Relaxed crystal structures

Mn4GeSe2 (I4/mmm), relaxed in r2SCANh:
{"group": "I4/mmm", "cell": {"a": 4.29, "c": 16.982}, "sites": [["Ge", "2a", 0, 0, 0], ["Mn", "8g", 0, 0.5, 0.0892], ["Se", "4e", 0, 0, 0.3291]]}

MgMn3GeSe2 (P4/nmm), relaxed in r2SCAN:
{"group": "P4/nmm", "origin": 1, "cell": {"a": 4.307, "c": 16.812}, "sites": [["Mn", "2a", 0, 0, 0], ["Ge", "2c", 0, 0.5, 0.0876], ["Mn", "4f", 0, 0, 0.1756], ["Se", "2c", 0, 0.5, 0.7438], ["Se", "2c", 0, 0.5, 0.4169], ["Mg", "2b", 0, 0, 0.5]]}

Mn2SeS (Pmma), relaxed in r2SCAN:
{"group": "Pmma", "cell": {"a": 5.901, "b": 5.896, "c": 5.329}, "sites": [["Mn", "4g", 0, 0.2466, 0], ["S", "2e", 0.25, 0, 0.2283], ["Se", "2f", 0.25, 0.5, 0.735]]}

KMn4GaSe2 (P4/mmm), relaxed in r2SCAN:
{"group": "P4/mmm", "cell": {"a": 4.198, "c": 9.912}, "sites": [["Ga", "1a", 0, 0, 0], ["K", "1b", 0, 0, 0.5], ["Mn", "4i", 0, 0.5, 0.1462], ["Se", "2h", 0.5, 0.5, 0.3013]]}

CsMn8GaGeSe4 (P4/mmm), relaxed in r2SCAN:
{"group": "P4/mmm", "cell": {"a": 5.941, "c": 10.717}, "sites": [["Ga", "1a", 0, 0, 0], ["Ge", "1c", 0.5, 0.5, 0], ["Cs", "1b", 0, 0, 0.5], ["Mn", "8r", 0.2479, 0.2479, 0.1376], ["Se", "4i", 0, 0.5, 0.2747]]}

Mn4GeSe2 (P-3m1), relaxed in r2SCAN:
{"group": "P-3m1", "cell": {"a": 4.215, "c": 10.067}, "sites": [["Ge", "1a", 0, 0, 0], ["Mn", "2d", "1/3", "2/3", 0.0845], ["Mn", "2c", 0, 0, 0.2601], ["Se", "2d", "1/3", "2/3", 0.3333]]}

Mn4GeSe2 (C2/m), relaxed in r2SCAN:
{"group": "I2/m", "cell": {"a": 12.618, "b": 4.198, "c": 6.166, "beta": 86.61}, "sites": [["Ge", "2a", 0, 0, 0], ["Se", "4i", 0.3426, 0, 0.0359], ["Mn", "4i", 0.5082, 0, 0.2693], ["Mn", "4i", 0.1579, 0, 0.2231]]}
